Relaxed structures: amorphous SiO2/HfO2 with an oxide layer of 50% Bi and 50% Na

Each slab has the added oxide between SiO2 below and HfO2 above. Learned potentials melted, quenched and relaxed it. DFT then relaxed only its middle, for up to 12 steps.

A slab (Bi4Hf24Na4O104Si24), relaxed in r2SCAN:
160
Lattice="10.5 0 0 0 10.5 0 0 0 29" pbc="T T F"
O 7.376 3.233 5.028
O 6.539 0.26 5.436
Si 7.037 1.801 5.813
O 9.09 5.178 5.928
O 6.461 5.6 5.982
Si 7.638 4.477 6.069
O 8.537 1.467 6.341
O 4.227 7.091 6.442
O 10.352 9.984 6.398
O 6.605 8.215 6.501
O 0.634 2.072 6.622
O 5.668 2.308 6.553
O 10.481 7.232 6.657
Si 6.073 9.755 6.653
Si 5.798 6.813 6.811
O 4.453 9.65 6.79
Si 9.944 0.983 6.928
O 2.06 8.692 6.923
O 3.15 3.108 7.018
O 0.946 4.693 7.03
Si 10.15 5.696 7.054
Si 0.469 8.68 7.174
Si 3.575 8.362 7.26
Si 1.544 3.213 7.359
O 7.687 3.846 7.567
Si 4.573 2.698 7.679
O 6.627 10.364 8.069
O 5.784 6.479 8.419
O 9.738 0.863 8.528
O 9.519 5.755 8.547
O 4.537 1.378 8.635
O 5.279 3.87 8.594
O 3.736 7.984 8.849
O 0.088 8.867 8.756
O 1.504 2.949 8.947
Si 6.876 3.673 8.952
Si 5.978 0.838 9.2
O 6.967 2.126 9.452
Si 10.44 10.288 9.502
Si 4.749 6.94 9.592
O 1.338 0.449 10.003
O 7.492 4.764 9.978
Si 8.797 5.746 9.998
O 3.8 5.757 10.164
Si 1.104 2.116 10.311
O 8.461 7.265 10.531
O 5.89 0.069 10.612
O 9.539 9.761 10.734
O 5.529 7.549 10.881
O 10.172 2.151 10.991
O 9.811 5.156 11.108
O 2.28 2.524 11.305
Si 9.318 8.297 11.482
Si 3.367 5.502 11.706
O 0.286 7.544 11.676
O 1.776 5.314 11.852
Si 5.263 0.179 12.105
Si 0.331 5.946 12.076
Na 2.071 9.919 12.123
O 4.363 1.483 12.209
O 4.111 4.158 12.212
O 4.346 9.349 12.346
Si 3.365 2.731 12.449
Si 5.002 7.811 12.431
Bi 9.13 0.773 12.628
O 3.72 6.81 12.585
O 8.78 8.831 12.874
O 6.402 0.225 13.238
O 0.534 0.55 13.52
O 10.299 5.821 13.603
O 5.988 7.666 13.653
O 2.724 2.705 13.9
Na 8.142 7.18 14.243
O 8.242 1.375 14.594
Si 6.685 0.97 14.697
O 5.778 2.302 14.791
Hf 1.105 1.778 15.001
O 0.326 3.633 15.007
Si 0.387 5.239 15.055
O 1.808 5.971 15.331
O 3.228 8.733 15.587
Bi 4.133 2.882 15.939
Bi 1.308 8.067 15.908
O 6.304 10.468 15.928
Bi 5.218 8.423 16.005
O 2.718 1.351 16.054
Na 8.754 2.954 16.121
O 9.797 5.795 16.134
O 10.438 1.252 16.499
O 4.956 1.837 17.7
O 1.39 7.071 17.785
Na 2.934 0.264 17.926
O 8.042 1.637 17.913
O 4.643 6.881 17.858
O 4.88 9.493 17.895
O 0.888 9.581 17.852
O 8.053 4.351 17.991
O 7.959 6.85 17.978
O 8.123 9.595 17.979
Hf 9.757 0.353 18.123
O 4.589 4.428 18.081
O 1.136 4.49 18.065
Hf 6.398 0.435 18.219
Hf 9.743 5.651 18.205
Hf 2.887 5.695 18.391
Hf 6.343 5.693 18.492
O 2.768 2.015 19.334
O 10.056 1.905 19.418
Hf 4.581 2.917 19.485
Hf 8.112 2.969 19.5
O 9.936 7.159 19.531
Hf 4.579 8.335 19.549
Hf 8.122 8.28 19.51
Hf 1.166 8.419 19.493
Hf 1.168 3.13 19.581
O 6.342 1.84 19.785
O 2.888 7.088 19.782
O 9.79 4.413 19.949
O 6.309 7.12 19.863
O 6.398 4.37 19.993
O 2.881 4.455 20.019
O 2.89 9.581 19.967
O 6.382 9.667 19.952
O 9.863 9.66 19.979
O 1.123 3.249 21.646
O 4.617 3.25 21.644
O 8.12 3.255 21.64
O 1.118 8.501 21.642
O 4.626 8.502 21.64
O 8.117 8.503 21.643
O 1.119 0.525 21.842
O 4.623 0.526 21.836
O 8.121 0.531 21.827
O 1.123 5.775 21.838
O 4.62 5.777 21.834
O 8.12 5.778 21.835
Hf 2.871 4.66 22.13
Hf 6.369 4.662 22.125
Hf 9.87 4.664 22.125
Hf 2.87 9.913 22.125
Hf 6.373 9.91 22.125
Hf 9.868 9.913 22.126
Hf 1.12 1.998 23.23
Hf 4.622 1.995 23.227
Hf 8.12 1.997 23.222
Hf 1.121 7.247 23.226
Hf 4.622 7.247 23.225
Hf 8.119 7.247 23.227
O 6.375 0.846 23.65
O 2.87 3.288 23.604
O 6.369 3.288 23.596
O 9.869 3.29 23.597
O 2.871 8.54 23.594
O 6.37 8.539 23.601
O 9.865 8.54 23.598
O 2.872 0.848 23.653
O 9.866 0.849 23.653
O 2.872 6.099 23.653
O 6.369 6.096 23.652
O 9.87 6.099 23.651

A slab (Bi4Hf24Na4O104Si24), relaxed in r2SCAN:
160
Lattice="10.5 0 0 0 10.5 0 0 0 29" pbc="T T F"
O 6.931 1.698 5.214
O 6.355 4.455 5.444
O 7.755 9.486 5.438
O 8.863 3.273 5.563
O 6.727 7.056 5.713
O 9.401 7.14 5.801
Si 7.271 3.165 5.858
Si 6.895 0.259 6.016
O 5.298 10.439 6.018
O 0.881 2.665 6.051
O 4.234 6.1 6.128
Si 8.002 7.991 6.1
Si 5.842 5.8 6.259
O 1.516 6.285 6.267
O 3.029 1.208 6.636
Si 10.006 3.238 6.7
O 3.01 3.944 6.658
Si 10.464 6.344 6.807
Si 2.876 5.554 6.852
Si 2.219 2.569 6.97
O 10.113 4.796 7.146
Si 4.367 0.51 7.221
O 7.133 3.147 7.471
O 7.339 0.576 7.574
O 8.03 8.326 7.684
O 6.109 5.636 7.846
O 9.803 2.257 8.019
O 5.075 1.674 8.124
O 10.271 7.116 8.231
O 4.183 9.731 8.183
Si 6.678 1.872 8.341
O 1.797 2.549 8.55
O 2.779 5.827 8.451
Si 8.895 7.682 8.889
Si 0.353 2.717 9.246
O 5.741 7.903 9.223
Si 6.308 6.388 9.266
O 7.915 6.524 9.534
O 0.548 4.307 9.643
Si 4.786 9.145 9.559
Si 1.932 5.204 9.731
O 7.012 1.99 9.903
O 9.391 8.609 10.122
O 5.537 10.369 10.325
O 5.563 5.551 10.424
O 0.084 1.795 10.525
O 3.102 4.333 10.474
O 3.659 8.61 10.564
O 1.525 6.458 10.656
Si 6.704 0.788 10.958
O 1.969 10.497 10.959
O 7.979 10.412 11.164
Si 4.336 4.988 11.338
Si 9.052 9.298 11.573
Si 0.79 0.881 11.687
Si 2.876 9.382 11.756
O 3.65 6.233 12.165
Si 2.073 6.672 12.173
O 10.256 10.232 12.204
O 6.265 1.405 12.374
Bi 3.679 1.828 12.358
O 4.818 3.902 12.381
O 1.963 8.257 12.513
O 8.563 8.31 12.721
O 1.504 1.749 12.836
O 3.81 10.158 12.796
Na 9.038 6.105 12.997
O 1.083 5.819 13.105
Si 6.275 1.764 13.995
O 7.118 3.156 14.188
O 9.633 4.051 14.16
O 4.681 1.921 14.284
Bi 6.621 8.775 14.285
Na 0.077 8.874 14.392
Bi 5.25 5.289 14.595
O 6.981 0.585 14.836
O 6.967 6.729 14.921
Bi 0.776 5.129 15.036
O 3.506 6.559 14.975
Si 8.437 3.512 15.109
O 9.957 6.66 15.237
O 8.172 8.897 15.719
O 2.031 8.6 15.816
O 4.771 8.821 15.856
Na 3.821 0.669 15.98
Si 3.446 7.826 15.967
O 8.742 2.268 16.079
O 8.084 4.705 16.181
O 4.946 4.36 16.35
O 10.357 10.398 16.371
Hf 8.38 6.922 16.518
Hf 8.36 0.304 16.619
Hf 1.075 9.373 17.482
O 3.595 7.355 17.552
O 6.566 10.268 17.637
O 6.698 7.494 17.68
O 10.095 7.989 17.696
O 3.506 2.162 17.789
O 6.722 2.377 17.811
O 3.222 9.925 17.911
O 10.196 3.137 18.139
Hf 8.297 3.717 18.083
Hf 5.09 8.979 18.099
Hf 4.974 3.567 18.161
Na 1.846 3.732 18.188
O 8.794 5.776 18.35
O 8.745 0.502 18.605
O 1.285 5.727 18.73
O 6.603 4.688 18.937
O 1.137 0.217 18.977
O 3.799 4.821 19.097
Hf 3.181 0.99 19.354
Hf 6.703 1.066 19.369
Hf 10.293 1.652 19.45
Hf 3.032 6.548 19.357
Hf 6.884 6.57 19.436
Hf 10.307 6.878 19.364
O 5.029 10.361 19.631
O 5.036 7.595 19.775
O 5.064 2.366 19.902
O 8.379 2.614 19.933
O 1.491 7.976 19.872
O 1.635 2.436 19.978
O 8.463 7.717 19.99
O 6.75 6.562 21.55
O 3.249 1.311 21.555
O 6.752 1.312 21.554
O 10.247 1.305 21.552
O 3.243 6.56 21.553
O 10.252 6.555 21.55
O 3.25 3.836 21.743
O 6.749 3.838 21.741
O 10.249 3.831 21.747
O 3.249 9.086 21.744
O 6.749 9.088 21.742
O 10.251 9.082 21.743
Hf 1.499 2.717 22.035
Hf 4.999 2.721 22.036
Hf 8.498 2.718 22.037
Hf 1.498 7.966 22.037
Hf 4.997 7.972 22.033
Hf 8.498 7.969 22.031
Hf 3.249 0.053 23.136
Hf 6.75 0.054 23.135
Hf 10.249 0.052 23.135
Hf 3.248 5.304 23.134
Hf 6.749 5.305 23.132
Hf 10.249 5.303 23.135
O 1.497 1.343 23.507
O 4.999 1.345 23.506
O 8.499 1.345 23.511
O 1.496 6.593 23.511
O 4.997 6.596 23.503
O 8.498 6.596 23.503
O 1.5 4.152 23.561
O 5 4.155 23.561
O 8.496 4.155 23.561
O 1.499 9.402 23.563
O 5 9.404 23.563
O 8.498 9.403 23.558

A slab (Bi4Hf24Na4O104Si24), relaxed in r2SCAN:
160
Lattice="10.5 0 0 0 10.5 0 0 0 29" pbc="T T F"
O 0.493 5.216 5.193
O 2.573 7.153 5.38
O 10.473 7.84 5.636
O 10.097 2.412 5.796
Si 1.056 6.641 5.818
O 5.292 7.533 5.9
O 3.752 9.564 5.933
O 7.954 8.522 6.046
Si 0.107 3.94 6.185
Si 3.743 7.962 6.233
O 7.368 5.939 6.26
O 5.491 1.182 6.399
Si 6.806 7.455 6.516
O 10.063 10.273 6.523
Si 9.496 8.738 6.588
O 2.925 1.389 6.672
Si 4.159 0.345 6.825
O 8.011 1.134 6.933
Si 9.605 1.288 6.904
O 1.523 3.655 6.889
O 6.892 3.44 7.053
O 9.396 4.462 7.122
Si 6.64 1.864 7.33
Si 7.82 4.749 7.286
O 1.114 6.364 7.41
Si 2.595 2.684 7.562
O 3.295 7.754 7.797
O 3.906 3.559 7.881
O 6.683 7.696 8.128
O 9.544 8.254 8.149
O 5.128 5.672 8.349
O 10.08 1.79 8.398
O 4.412 10.347 8.361
Si 2.109 6.927 8.542
O 7.615 5.301 8.804
O 6.284 1.548 8.896
O 2.072 2.208 8.998
Si 4.027 4.717 9.002
Si 6.416 6.373 9.012
O 2.684 5.614 9.263
O 1.31 7.974 9.508
Si 5.203 0.504 9.647
Si 10.27 8.485 9.565
O 9.754 10.013 9.802
Si 10.339 1.038 9.907
Na 7.639 9.132 10.005
O 1.318 0.526 10.482
O 4.036 1.309 10.473
Si 2.481 1.662 10.461
O 4.493 4.338 10.516
O 6.392 6.729 10.582
O 9.453 7.588 10.642
O 5.798 9.899 10.567
Bi 9.779 4.173 10.72
O 9.662 2.037 10.946
O 7.804 4.493 11.363
Na 4.478 8.365 11.535
O 2.123 2.755 11.591
Si 7.051 5.801 11.838
Si 4.311 4.703 12.141
Si 9.285 7.811 12.282
O 10.378 4.875 12.491
O 3.118 5.718 12.451
O 7.983 6.874 12.636
O 8.937 9.373 12.569
O 5.729 5.389 12.688
O 4.199 3.306 12.984
O 0.261 7.681 12.991
Si 2.713 2.602 13.139
O 2.749 0.987 13.345
O 4.55 9.383 13.466
Na 6.89 9.425 13.782
Bi 1.331 5.465 13.936
O 1.83 3.371 14.213
Bi 0.024 9.489 14.175
Si 3.594 10.4 14.242
O 2.504 9.424 15.043
O 9.063 8.331 15.053
Na 6.43 4.346 15.171
O 4.459 0.853 15.262
Bi 4.041 7.832 15.702
O 6.65 9.968 15.942
O 6.617 2.26 16.011
O 7.581 6.226 15.988
O 2.619 6.35 15.951
Si 5.838 0.861 16.108
Si 8.972 7.07 16.106
O 10.344 6.231 16.164
O 8.611 7.875 17.548
O 3.522 8.615 17.527
O 2.928 4.193 17.717
Hf 1.589 5.885 17.675
O 0.493 0.803 17.824
O 5.603 0.784 17.753
O 2.985 0.925 17.84
O 0.456 4.145 17.781
O 8.22 4.26 17.8
O 5.715 4.429 17.757
O 5.942 7.768 17.817
O 8.15 0.831 17.867
O 0.889 7.93 17.925
Hf 7.117 9.541 18.037
Hf 7.087 2.62 18.103
Hf 7.06 5.988 18.067
Hf 1.8 2.568 18.238
Hf 1.864 9.719 18.237
O 3.249 6.287 19.021
Hf 4.318 4.444 19.229
Hf 9.603 0.808 19.319
Hf 9.632 4.319 19.311
Hf 9.845 7.809 19.308
Hf 4.469 7.904 19.294
Hf 4.346 0.893 19.377
O 8.528 6.147 19.462
O 8.562 9.46 19.479
O 8.534 2.572 19.602
O 3.252 2.647 19.673
O 5.781 2.574 19.698
O 0.551 6.018 19.666
O 3.236 9.62 19.732
O 5.831 9.634 19.692
O 0.539 2.559 19.811
O 5.726 6.093 19.771
O 0.543 9.621 19.815
O 4.645 0.847 21.438
O 9.896 0.844 21.433
O 9.897 4.345 21.43
O 4.645 4.35 21.44
O 4.645 7.846 21.44
O 9.894 7.844 21.43
O 1.925 0.843 21.637
O 7.175 0.843 21.624
O 1.926 4.342 21.634
O 7.176 4.343 21.625
O 1.925 7.845 21.635
O 7.172 7.841 21.632
Hf 0.812 2.593 21.919
Hf 6.06 2.592 21.915
Hf 0.813 6.093 21.916
Hf 6.058 6.091 21.923
Hf 0.812 9.592 21.919
Hf 6.06 9.593 21.918
Hf 3.399 0.843 23.025
Hf 8.646 0.841 23.016
Hf 3.398 4.343 23.026
Hf 8.648 4.34 23.015
Hf 3.398 7.843 23.027
Hf 8.649 7.839 23.017
O 4.695 2.596 23.392
O 7.502 2.59 23.439
O 9.944 2.595 23.39
O 2.252 6.094 23.446
O 4.695 6.094 23.402
O 7.503 6.089 23.445
O 9.944 6.09 23.387
O 2.254 9.594 23.45
O 4.697 9.595 23.396
O 7.503 9.594 23.439
O 9.944 9.589 23.39
O 2.253 2.593 23.451

A slab (Bi4Hf24Na4O104Si24), relaxed in r2SCAN:
160
Lattice="10.5 0 0 0 10.5 0 0 0 29" pbc="T T F"
O 1.396 0.926 5.36
O 4.021 1.155 5.401
O 2.792 8.955 5.406
O 6.609 2.054 5.555
O 0.823 3.657 5.665
Si 2.76 0.124 5.82
O 9.337 1.757 5.807
O 4.731 3.863 5.93
O 4.261 6.503 5.857
Si 0.438 2.083 6.05
Si 5.057 2.26 6.088
Si 2.963 7.455 6.237
O 1.676 6.366 6.254
O 9.622 5.495 6.466
Si 7.914 2.068 6.56
Si 0.707 5.04 6.604
Si 5.08 5.308 6.655
O 6.716 5.609 6.668
Si 8.201 5.135 7.237
O 8.079 3.522 7.264
O 2.84 0.066 7.439
O 0.707 1.94 7.632
O 5.08 1.998 7.7
O 3.342 8.028 7.714
O 7.493 1.018 7.751
O 5.368 9.921 8.014
O 1.086 4.467 8.116
O 4.499 5.243 8.184
Si 3.788 9.513 8.207
Si 6.01 0.874 8.43
O 8.447 5.785 8.694
Si 0.792 3.009 8.835
O 9.795 2.997 9.452
O 0.043 7.125 9.596
Si 4.683 5.635 9.812
O 3.42 9.553 9.792
O 6.27 0.901 9.989
O 1.787 2.591 9.993
Na 1.632 5.71 10.047
Si 9.244 6.348 10.002
O 4.39 7.215 10.136
O 3.56 4.639 10.445
Na 0.792 9.218 10.561
O 5.998 5.389 10.767
Si 9.296 3.419 10.94
O 9.366 5.02 10.973
Si 3.851 8.519 10.994
O 7.834 2.732 11.129
O 8.354 7.289 11.07
Na 7.139 9.285 11.071
Si 6.454 1.912 11.272
O 5.074 2.721 11.269
Si 1.355 2.091 11.534
O 1.144 0.569 11.723
Si 3.845 3.681 11.765
O 2.538 8.062 11.782
O 4.932 9.321 11.912
O 10.438 2.883 11.975
O 2.555 2.903 12.335
O 1.607 5.568 12.271
O 6.565 0.816 12.446
Si 5.918 5.444 12.443
O 0.09 7.81 12.395
Si 9.009 7.562 12.57
Si 1.536 7.069 12.663
O 4.537 4.63 12.878
O 8.336 8.955 13.028
O 7.174 4.595 13.052
Si 5.298 10.463 13.103
O 5.746 6.862 13.178
O 4.093 0.95 13.409
O 8.757 6.464 13.756
Na 1.05 4.192 14.042
O 1.855 7.279 14.233
Bi 10.024 0.593 14.425
Si 7.92 5.169 14.407
O 5.878 9.824 14.448
O 1.197 9.878 14.636
Bi 7.471 8.585 15.021
O 8.961 4.197 15.149
Bi 4.769 6.365 15.281
Si 1.4 8.42 15.308
Bi 3.823 1.589 15.463
O 6.762 5.636 15.454
O 5.548 2.748 15.643
O 2.589 3.386 15.748
O 10.459 2.016 15.931
O 8.969 9.95 15.861
O 0.113 7.93 16.161
O 2.723 8.463 16.244
O 5.575 7.949 16.398
Hf 9.407 3.266 16.981
O 7.735 1.966 17.215
Hf 6.159 3.242 17.453
O 4.275 5.183 17.45
O 0.58 4.564 17.635
Hf 2.599 3.847 17.653
O 7.766 4.519 17.715
Hf 9.718 8.905 17.703
O 0.794 10.277 17.722
O 4.251 10.339 17.764
O 4.224 2.62 17.902
O 7.655 9.596 17.945
Hf 2.49 9.084 18.102
Hf 5.745 8.864 18.165
O 9.172 7.072 18.487
O 1.052 7.845 18.745
O 9.572 2.131 18.876
O 3.926 7.919 18.855
Hf 7.828 0.885 19.042
O 2.111 2.331 18.973
O 6.275 7.179 19.09
O 6.176 2.062 19.205
Hf 7.764 5.81 19.226
Hf 0.521 5.974 19.155
Hf 0.672 1.024 19.317
Hf 4.281 1.143 19.295
Hf 4.449 6.058 19.269
O 2.493 5.186 19.525
O 5.959 4.76 19.74
O 9.513 10.111 19.684
O 9.483 4.884 19.846
O 5.888 10.174 19.782
O 2.524 10.332 19.789
O 0.73 0.842 21.391
O 4.24 0.842 21.393
O 7.729 0.842 21.394
O 0.734 6.093 21.391
O 4.238 6.091 21.392
O 7.732 6.093 21.392
O 0.734 3.562 21.58
O 4.236 3.561 21.582
O 7.738 3.562 21.584
O 0.73 8.813 21.595
O 4.233 8.812 21.591
O 7.728 8.811 21.593
Hf 2.486 4.676 21.869
Hf 5.986 4.679 21.869
Hf 9.485 4.677 21.87
Hf 2.481 9.924 21.875
Hf 5.981 9.929 21.881
Hf 9.478 9.925 21.878
Hf 0.732 2.089 22.974
Hf 4.234 2.09 22.976
Hf 7.734 2.091 22.978
Hf 0.731 7.336 22.981
Hf 4.232 7.337 22.98
Hf 7.728 7.337 22.982
O 2.482 0.79 23.348
O 2.481 6.037 23.347
O 9.482 6.039 23.349
O 5.982 0.794 23.357
O 9.479 0.791 23.35
O 2.483 3.232 23.394
O 5.984 3.237 23.395
O 9.486 3.235 23.4
O 5.983 6.039 23.351
O 2.482 8.48 23.403
O 5.979 8.483 23.41
O 9.478 8.481 23.405

A slab (Bi4Hf24Na4O104Si24), relaxed in r2SCAN:
160
Lattice="10.5 0 0 0 10.5 0 0 0 29" pbc="T T F"
O 1.267 0.123 5.278
O 0.49 7.967 5.383
O 6.557 0.323 5.473
O 2.345 2.781 5.45
O 9.202 10.196 5.519
O 3.813 0.568 5.59
O 9.549 5.747 5.771
Si 2.338 1.19 5.908
O 1.743 5.409 5.936
O 5.148 8.707 5.879
Si 0.176 9.542 5.85
O 7.135 4.186 6.096
Si 5.132 10.328 6.136
O 4.388 4.452 6.163
Si 0.481 6.482 6.168
O 7.004 6.656 6.192
Si 2.765 4.144 6.305
Si 7.849 10.387 6.404
Si 8.097 5.47 6.472
Si 6.256 7.944 6.811
Si 5.749 4.013 6.987
O 7.51 8.94 7.074
O 1.971 1.234 7.491
O 5.652 2.505 7.541
O 0.181 9.492 7.465
O 7.8 0.941 7.665
O 0.517 6.892 7.742
O 5.297 0.058 7.761
O 2.685 3.723 7.876
O 8.501 5.274 8.047
O 5.387 7.601 8.141
Si 6.307 1.23 8.312
O 5.978 4.854 8.377
Si 0.326 8.301 8.533
Si 2.272 2.344 8.621
Si 7.305 5.244 9.221
O 0.997 2.871 9.524
O 1.7 8.163 9.532
O 9.6 8.477 9.571
O 3.273 1.691 9.713
O 1.391 5.558 9.741
O 3.891 6.446 9.691
Si 5.285 7.27 9.69
O 6.395 1.277 9.901
O 6.737 6.566 10.01
Si 2.383 6.767 10.217
O 7.645 4.157 10.364
Si 1.319 4.149 10.497
O 5.054 8.523 10.698
O 2.846 3.882 11.068
O 9.36 6.354 11.069
Si 9.403 7.993 11.115
Si 3.254 2.306 11.253
Na 1.814 9.973 11.369
Si 6.123 1.371 11.492
O 0.25 4.189 11.706
O 4.74 2.126 11.788
O 2.526 6.664 11.816
Si 7.178 3.997 11.933
O 8.194 8.616 11.916
O 0.287 8.336 11.962
O 2.206 1.6 12.205
O 7.213 2.36 12.186
Si 5.147 9.035 12.243
O 6.041 10.425 12.191
O 5.795 4.689 12.293
Si 9.76 5.334 12.256
O 8.428 4.591 12.837
O 3.643 9.387 12.808
Bi 3.956 5.497 13.127
O 5.825 7.973 13.22
O 10.381 6.198 13.494
Si 0.343 7.803 13.534
O 3.173 3.752 13.884
Hf 7.752 8.628 13.946
O 1.84 7.909 14.132
O 1.679 0.015 14.164
Si 2.713 9.302 14.195
Hf 2.194 2.021 14.3
O 9.736 8.629 14.325
Bi 9.133 1.692 14.793
O 0.477 2.64 14.952
Na 8.704 5.274 15.129
O 6.629 9.872 15.053
O 7.531 7.177 15.207
O 3.582 9.295 15.544
Na 5.665 1.464 15.618
O 3.372 1.477 15.823
O 8.135 3.195 15.846
Bi 5.701 8.22 16.057
O 9.007 0.406 16.39
Hf 2.88 0.032 17.27
O 1.379 1.325 17.677
O 6.598 1.777 17.746
O 6.701 5.169 17.704
O 4.098 5.622 17.666
Hf 7.886 3.561 17.835
Bi 2.738 3.776 17.798
Na 8.167 6.904 17.783
O 1.678 8.799 17.791
O 6.976 8.95 17.772
O 1.561 5.652 17.851
O 4.28 8.84 17.983
Hf 8.046 0.276 18.058
O 9.428 4.743 18.129
Hf 2.983 7.189 18.321
O 4.04 0.9 18.597
O 9.032 2.081 18.72
O 9.765 7.237 19.199
O 9.594 10.231 19.196
Hf 0.38 1.584 19.336
O 4.281 3.6 19.314
Hf 5.521 5.336 19.286
Hf 0.231 5.514 19.339
Hf 5.468 1.897 19.442
Hf 5.736 8.646 19.442
Hf 0.447 8.81 19.419
O 1.316 3.503 19.657
O 6.816 3.578 19.816
O 6.856 7.029 19.844
O 4.371 7.054 19.756
O 6.637 0.066 19.856
O 1.716 7.107 19.931
O 1.581 0.016 19.974
O 0.408 1.797 21.526
O 5.655 1.803 21.531
O 0.4 5.301 21.53
O 5.652 5.297 21.516
O 0.401 8.791 21.532
O 5.655 8.792 21.524
O 2.933 1.795 21.725
O 8.181 1.799 21.719
O 2.926 5.296 21.718
O 8.179 5.299 21.729
O 2.929 8.795 21.719
O 8.18 8.8 21.732
Hf 1.817 0.045 22.011
Hf 7.068 0.049 22.015
Hf 1.816 3.546 22.009
Hf 7.065 3.549 22.01
Hf 1.812 7.046 22.013
Hf 7.067 7.048 22.01
Hf 4.401 1.796 23.114
Hf 9.652 1.799 23.108
Hf 4.402 5.296 23.101
Hf 9.65 5.298 23.117
Hf 4.401 8.793 23.107
Hf 9.653 8.797 23.119
O 0.446 0.048 23.481
O 3.254 0.044 23.538
O 5.694 0.046 23.482
O 8.505 0.055 23.543
O 0.445 3.55 23.481
O 3.254 3.547 23.535
O 8.503 3.547 23.538
O 5.695 3.553 23.482
O 0.444 7.048 23.491
O 3.254 7.046 23.534
O 5.694 7.043 23.477
O 8.502 7.049 23.544

A slab (Bi4Hf24Na4O104Si24), relaxed in r2SCAN:
160
Lattice="10.5 0 0 0 10.5 0 0 0 29" pbc="T T F"
O 7.506 3.908 5.095
O 5.923 6.235 5.285
O 10.264 2.8 5.373
Si 8.931 3.667 5.881
O 4.933 3.802 5.928
Si 6.281 4.722 5.856
O 3.517 6.931 5.914
O 5.306 8.948 5.927
O 1.143 0.468 6.003
O 2.437 2.69 6.009
O 4.754 1.205 6.221
O 9.44 5.187 6.191
Si 5.055 7.336 6.151
Si 0.943 2.064 6.288
O 1.452 8.335 6.409
Si 3.985 2.627 6.558
O 1.377 5.684 6.734
Si 2.263 7.018 6.917
Si 4.836 10.209 6.885
Si 1.723 9.815 6.988
O 8.547 2.899 7.264
O 6.855 5.044 7.346
O 3.308 9.922 7.313
Si 10.419 5.594 7.413
O 5.298 7.05 7.738
O 0.447 2.175 7.858
O 3.798 2.827 8.162
O 10.167 6.987 8.189
O 5.816 10.239 8.191
Si 6.586 6.3 8.33
Si 9.658 3 8.443
O 7.691 7.498 8.395
O 1.031 9.946 8.409
O 2.628 7.058 8.498
O 10.247 4.505 8.595
Si 9.021 7.365 9.274
Si 6.025 0.28 9.726
Si 3.669 2.348 9.712
O 6.259 5.844 9.836
O 9.441 8.793 9.835
Si 0.433 9.446 9.828
O 9.512 2.446 9.917
O 7.424 1.049 9.98
O 2.369 1.442 9.978
O 4.925 1.413 10.086
Si 2.67 7.382 10.076
O 7.459 3.701 10.368
O 8.785 6.142 10.381
O 1.389 8.292 10.441
O 2.437 5.913 10.713
O 3.976 8.038 10.705
O 0.28 0.179 10.828
Si 8.134 2.266 10.76
O 3.602 3.588 10.754
Si 7.42 5.249 10.791
O 5.998 9.563 10.762
Na 0.225 4.77 10.966
Si 1.485 1.135 11.318
Si 3.19 4.854 11.684
O 0.935 2.567 11.818
Si 5.044 8.703 11.769
O 8.354 2.163 12.32
O 7.155 5.322 12.356
O 4.5 5.37 12.41
O 5.94 7.528 12.429
O 2.235 0.379 12.503
O 1.989 4.635 12.758
O 4.45 9.522 12.979
Si 5.846 6.042 13.054
Si 1.189 3.288 13.28
Bi 3.913 0.962 13.662
O 10.162 3.743 13.653
Si 9.001 2.471 13.835
O 2.151 2.525 14.262
O 9.799 1.236 14.389
O 5.881 5.82 14.611
Na 0.872 10.259 14.614
O 7.905 3.072 14.825
O 3.187 0.255 15.44
Bi 6.016 4.029 15.833
Na 9.368 4.871 15.768
Bi 2.487 6.092 16.483
Na 9.219 1.619 16.644
Bi 2.175 1.731 16.684
O 0.858 4.895 16.818
O 4.024 4.753 16.853
O 7.481 4.91 16.877
O 0.717 0.262 16.982
O 9.419 3.394 18.521
O 2.929 1.021 18.556
O 5.835 3.42 18.566
O 2.491 6.187 18.582
O 9.276 8.71 18.605
O 5.925 0.672 18.718
O 9.155 0.696 18.711
O 9.35 5.928 18.723
O 5.855 8.705 18.682
O 2.366 8.948 18.692
O 2.352 3.593 18.775
O 5.85 5.925 18.801
Hf 0.526 4.629 18.937
Hf 7.603 4.703 18.906
Hf 0.446 9.888 18.859
Hf 4.193 4.641 19.013
Hf 4.192 9.907 19.108
Hf 7.563 9.864 19.153
Hf 2.408 2.143 20.243
Hf 5.896 2.071 20.184
Hf 9.354 2.083 20.18
Hf 5.852 7.291 20.233
Hf 9.351 7.287 20.196
Hf 2.34 7.423 20.222
O 7.632 3.188 20.358
O 0.563 8.431 20.391
O 0.701 0.656 20.452
O 0.575 3.177 20.453
O 4.174 3.187 20.489
O 7.613 8.434 20.541
O 4.109 8.455 20.519
O 0.687 5.909 20.59
O 4.137 0.643 20.708
O 7.591 0.656 20.721
O 4.058 5.923 20.654
O 7.625 5.919 20.652
O 2.373 1.801 22.34
O 5.874 1.805 22.34
O 9.374 1.8 22.341
O 2.372 7.048 22.324
O 9.376 7.049 22.327
O 5.87 7.052 22.323
O 2.373 4.519 22.524
O 5.875 4.524 22.527
O 9.377 4.519 22.522
O 2.372 9.774 22.531
O 5.874 9.777 22.534
O 9.373 9.773 22.531
Hf 0.623 0.388 22.823
Hf 4.123 0.388 22.822
Hf 7.624 0.389 22.824
Hf 0.625 5.636 22.806
Hf 4.123 5.635 22.805
Hf 7.627 5.635 22.803
Hf 2.374 3.051 23.922
Hf 5.875 3.053 23.922
Hf 9.376 3.053 23.921
Hf 2.372 8.294 23.913
Hf 5.873 8.295 23.913
Hf 9.373 8.297 23.914
O 0.627 1.754 24.298
O 4.125 1.753 24.297
O 7.625 1.756 24.299
O 0.624 4.198 24.34
O 4.123 4.196 24.338
O 7.627 4.198 24.337
O 0.626 6.999 24.282
O 4.122 6.998 24.281
O 7.622 7.001 24.277
O 0.621 9.441 24.344
O 4.121 9.439 24.342
O 7.624 9.441 24.346
